Relaxed surfaces of GeO2 (P42/mnm)

Miller indices refer to the conventional cell with roughly a = 4.4 Å, c = 2.9 Å. A slab's termination, or an adsorbate's site, needn't be the most stable one. Unless it was free, the lattice is the bulk crystal's, which may come from another functional.

A (110) slab (6 Ge and 12 O atoms), relaxed in r2SCAN:
18
Lattice="2.87 0 0 0 6.2377 0 0 0 22.5579" pbc="T T F"
O 0 0 6.937
Ge 1.435 0 8.01
O 1.435 1.964 8.011
O 1.435 4.274 8.011
Ge 0 3.119 8.268
O 0 0 9.382
O 0 3.119 10.073
Ge 0 0 11.279
O 1.435 1.246 11.279
Ge 1.435 3.119 11.279
O 1.435 4.992 11.279
O 0 3.119 12.485
O 0 0 13.176
Ge 0 3.119 14.29
Ge 1.435 0 14.547
O 1.435 1.964 14.547
O 1.435 4.274 14.547
O 0 0 15.62

A (110) slab with H added as an adsorbate (12 Ge, 1 H and 24 O atoms, net moment 0.3 μB), relaxed in r2SCAN with the first 22 atoms held:
37
Lattice="5.74 0 0 0 6.2377 0 0 0 22.5579" pbc="T T F"
O 0 0 5.687
O 2.87 0 5.687
Ge 1.435 0 6.76
Ge 4.305 0 6.76
O 1.435 1.964 6.761
O 4.305 1.964 6.761
O 1.435 4.274 6.761
O 4.305 4.274 6.761
Ge 0 3.119 7.018
Ge 2.87 3.119 7.018
O 0 0 8.132
O 2.87 0 8.132
O 0 3.119 8.823
O 2.87 3.119 8.823
Ge 0 0 10.029
Ge 2.87 0 10.029
O 1.435 1.246 10.029
O 4.305 1.246 10.029
Ge 1.435 3.119 10.029
Ge 4.305 3.119 10.029
O 1.435 4.992 10.029
O 4.305 4.992 10.029
O 2.87 3.124 11.221
O 0 3.124 11.279
O 0 6.221 11.92
O 2.87 6.227 12.001
Ge 2.87 3.101 13.014
Ge 0 3.109 13.167
Ge 1.396 6.233 13.229
Ge 4.343 6.234 13.23
O 1.496 1.91 13.29
O 4.244 1.91 13.291
O 1.508 4.304 13.345
O 4.232 4.304 13.346
O 0 6.228 14.368
O 2.869 0.059 14.501
H 2.869 5.556 15.119

A (110) slab (12 Ge and 24 O atoms), relaxed in HSE06+D4 with the first 22 atoms held:
36
Lattice="5.74 0 0 0 6.2377 0 0 0 22.5579" pbc="T T F"
O 0 0 5.687
O 2.87 0 5.687
Ge 1.435 0 6.76
Ge 4.305 0 6.76
O 1.435 1.964 6.761
O 4.305 1.964 6.761
O 1.435 4.274 6.761
O 4.305 4.274 6.761
Ge 0 3.119 7.018
Ge 2.87 3.119 7.018
O 0 0 8.132
O 2.87 0 8.132
O 0 3.119 8.823
O 2.87 3.119 8.823
Ge 0 0 10.029
Ge 2.87 0 10.029
O 1.435 1.246 10.029
O 4.305 1.246 10.029
Ge 1.435 3.119 10.029
Ge 4.305 3.119 10.029
O 1.435 4.992 10.029
O 4.305 4.992 10.029
O 0 3.119 11.222
O 2.87 3.119 11.222
O 0 0 11.912
O 2.87 0 11.912
Ge 0 3.119 13.02
Ge 2.87 3.119 13.02
Ge 1.435 0 13.273
Ge 4.305 0 13.273
O 1.435 1.969 13.272
O 4.305 1.969 13.272
O 1.435 4.269 13.272
O 4.305 4.269 13.272
O 0 0 14.336
O 2.87 0 14.336

A (110) slab with H added as an adsorbate (12 Ge, 1 H and 24 O atoms, net moment 1 μB), relaxed in HSE06+D4 with the first 22 atoms held:
37
Lattice="5.74 0 0 0 6.2377 0 0 0 22.5579" pbc="T T F"
O 0 0 5.687
O 2.87 0 5.687
Ge 1.435 0 6.76
Ge 4.305 0 6.76
O 1.435 1.964 6.761
O 4.305 1.964 6.761
O 1.435 4.274 6.761
O 4.305 4.274 6.761
Ge 0 3.119 7.018
Ge 2.87 3.119 7.018
O 0 0 8.132
O 2.87 0 8.132
O 0 3.119 8.823
O 2.87 3.119 8.823
Ge 0 0 10.029
Ge 2.87 0 10.029
O 1.435 1.246 10.029
O 4.305 1.246 10.029
Ge 1.435 3.119 10.029
Ge 4.305 3.119 10.029
O 1.435 4.992 10.029
O 4.305 4.992 10.029
O 0 3.111 11.177
O 2.87 3.114 11.27
O 2.87 0.018 11.885
O 0 0.014 11.954
Ge 0 3.136 12.952
Ge 1.468 0.005 13.172
Ge 4.272 0.005 13.172
Ge 2.87 3.134 13.243
O 1.346 4.341 13.2
O 4.394 4.341 13.199
O 1.335 1.922 13.261
O 4.405 1.922 13.261
O 2.87 0.008 14.299
O 0 6.183 14.436
H 0 0.684 15.049
